Relaxed surfaces of AgScGeSe3 (R3m)

Miller indices refer to the conventional cell with roughly a = 3.9 Å, c = 31.0 Å. A slab's termination, or an adsorbate's site, needn't be the most stable one. Unless it was free, the lattice is the bulk crystal's, which may come from another functional.

A (01-15) slab (5 Ag, 5 Ge, 5 Sc and 15 Se atoms), relaxed in r2SCAN with the first 6 atoms held:
30
Lattice="3.9117 0 0 1.9558 12.2035 0 0 0 28.0946" pbc="T T F"
Ag 1.956 6.644 13.456
Se 3.912 4.726 13.729
Sc 1.956 2.808 14.002
Se 3.912 0.985 14.324
Ge 3.912 10.626 14.26
Se 1.956 8.909 14.638
Se 3.912 8.07 7.342
Sc 1.956 6.34 8.24
Ag 1.956 9.8 8.197
Se 3.912 4.52 8.27
Ge 1.956 1.912 8.599
Se 3.912 0.164 8.72
Ag 3.912 8.515 9.956
Se 1.956 6.611 10.79
Sc 3.912 4.636 11.018
Se 1.956 2.725 11.095
Ge 3.912 0.006 11.337
Se 3.912 10.526 11.546
Se 1.956 3.235 16.653
Sc 3.912 1.304 17.058
Se 3.912 11.644 17.175
Ag 3.912 4.837 17.733
Ge 1.956 8.976 17.971
Se 3.912 7.298 18.502
Ag 1.956 3.505 19.495
Sc 3.912 11.819 19.736
Se 3.912 1.528 19.763
Se 1.956 10.108 20.311
Ge 3.912 7.047 21.066
Se 1.956 5.413 21.162

A (01-15) slab (10 Ag, 10 Ge, 10 Sc and 30 Se atoms), relaxed in r2SCAN with the first 24 atoms held:
60
Lattice="3.9117 0 0 0 24.407 0 0 0 29.9162" pbc="T T F"
Ag 1.956 6.644 13.456
Ag 0 18.848 13.456
Se 0 4.726 13.729
Se 1.956 16.93 13.729
Sc 1.956 2.808 14.002
Sc 0 15.011 14.002
Se 0 0.985 14.324
Ge 0 10.626 14.26
Se 1.956 13.189 14.324
Ge 1.956 22.829 14.26
Se 1.956 8.909 14.638
Se 0 21.112 14.638
Ag 0 5.077 16.46
Ag 1.956 17.281 16.46
Se 1.956 3.159 16.732
Se 0 15.362 16.732
Sc 0 1.241 17.005
Sc 1.956 13.444 17.005
Ge 1.956 9.058 17.264
Se 0 11.622 17.328
Ge 0 21.262 17.264
Se 1.956 23.825 17.328
Se 0 7.341 17.641
Se 1.956 19.545 17.641
Se 0 7.817 7.354
Se 1.956 20.274 7.353
Sc 1.956 6.291 8.182
Sc 0 18.542 8.241
Ag 0 21.995 8.193
Se 0 4.302 8.299
Se 1.956 16.73 8.272
Ge 0 13.943 8.638
Ge 1.956 1.936 8.657
Se 0 0.121 8.754
Se 1.956 12.248 8.794
Ag 0 8.553 9.786
Ag 1.956 20.702 9.961
Se 1.956 6.495 10.794
Se 0 18.79 10.803
Sc 0 4.59 10.908
Sc 1.956 16.795 10.944
Se 0 14.916 11.133
Se 1.956 2.654 11.175
Ge 1.956 12.115 11.321
Ge 0 24.399 11.315
Se 0 10.402 11.597
Se 1.956 22.685 11.595
Ag 1.956 4.905 18.621
Ag 0 15.543 19.564
Se 0 1.557 19.725
Se 1.956 13.601 19.801
Sc 0 11.725 19.878
Sc 1.956 23.995 19.92
Ge 0 7.643 20.337
Se 1.956 9.94 20.321
Ge 1.956 19.422 20.324
Se 0 22.355 20.309
Ag 0 3.977 20.483
Se 0 17.834 20.613
Se 1.956 5.879 20.974

A (01-18) slab (5 Ag, 5 Ge, 5 Sc and 15 Se atoms), relaxed in r2SCAN with the first 12 atoms held:
30
Lattice="3.9117 0 0 0 14.0945 0 0 0 27.296" pbc="T T F"
Se 0 6.899 12.045
Ge 1.956 8.657 12.042
Se 0 11.148 12.651
Sc 1.956 12.997 12.724
Se 0 0.835 12.866
Ag 1.956 2.767 13.008
Se 1.956 4.728 14.645
Ge 0 6.486 14.642
Se 1.956 8.977 15.251
Sc 0 10.826 15.324
Se 1.956 12.759 15.467
Ag 0 0.596 15.609
Se 0 5.384 7.374
Se 0 1.716 7.509
Sc 1.956 3.464 7.854
Ag 1.956 6.854 8.536
Se 1.956 9.262 9.544
Ge 0 11.002 9.914
Ag 0 5.261 10.033
Sc 0 1.172 10.101
Se 1.956 13.402 10.05
Se 1.956 3.18 10.411
Se 0 2.589 17.148
Ge 1.956 4.334 17.228
Se 0 6.811 17.789
Sc 1.956 8.566 17.777
Se 0 10.494 18.047
Ag 1.956 12.426 18.276
Ge 0 1.996 19.714
Se 1.956 0.394 19.757

A (0 1 -1 11) slab (5 Ag, 5 Ge, 5 Sc and 15 Se atoms), relaxed in r2SCAN with the first 12 atoms held:
30
Lattice="3.9117 0 0 1.9558 16.4723 0 0 0 27.2556" pbc="T T F"
Se 3.912 8.145 11.9
Sc 1.956 9.96 12.264
Se 3.912 11.846 12.71
Se 1.956 1.491 12.856
Ge 3.912 3.228 13.131
Ag 1.956 13.731 13.155
Se 1.956 5.591 14.125
Sc 3.912 7.406 14.489
Se 1.956 9.291 14.935
Se 1.956 15.409 15.081
Ge 1.956 0.673 15.356
Ag 3.912 11.177 15.38
Se 3.912 13.564 7.542
Se 1.956 0.731 8.014
Sc 1.956 15.21 8.191
Ag 3.912 1.932 9.397
Se 1.956 10.772 9.735
Sc 3.912 12.506 9.972
Ag 1.956 0.083 10.616
Se 3.912 4.167 10.738
Se 1.956 14.545 10.67
Ge 1.956 5.834 11.381
Se 3.912 2.988 16.427
Sc 1.956 4.725 16.607
Se 3.912 6.571 17.165
Se 3.912 12.946 17.221
Ge 1.956 14.615 17.49
Ag 1.956 8.512 17.568
Se 1.956 10.336 19.375
Ge 3.912 11.898 19.689

A (0001) slab (4 Ag, 4 Ge, 4 Sc and 12 Se atoms), relaxed in r2SCAN with the first 12 atoms held:
24
Lattice="7.8233 0 0 -3.9117 6.7752 0 0 0 25.7189" pbc="T T F"
Sc 0 2.258 11.218
Sc 3.912 2.258 11.218
Sc -1.956 5.646 11.218
Sc 1.956 5.646 11.218
Se 0 0 12.793
Se 3.912 0 12.793
Se -1.956 3.388 12.793
Se 1.956 3.388 12.793
Ag 1.956 1.129 14.367
Ag 5.868 1.129 14.367
Ag 0 4.517 14.367
Ag 3.912 4.517 14.367
Ge 0 0 8.406
Se 1.921 1.108 9.647
Se 5.903 1.109 9.644
Se 3.912 4.558 9.647
Se -0.003 4.518 9.812
Se 1.958 1.06 16.886
Se 5.868 1.129 16.889
Se -0.054 4.548 16.882
Se 3.973 4.55 16.886
Ge 0.116 2.32 18.048
Ge 1.96 5.514 18.048
Ge 3.799 2.324 18.054
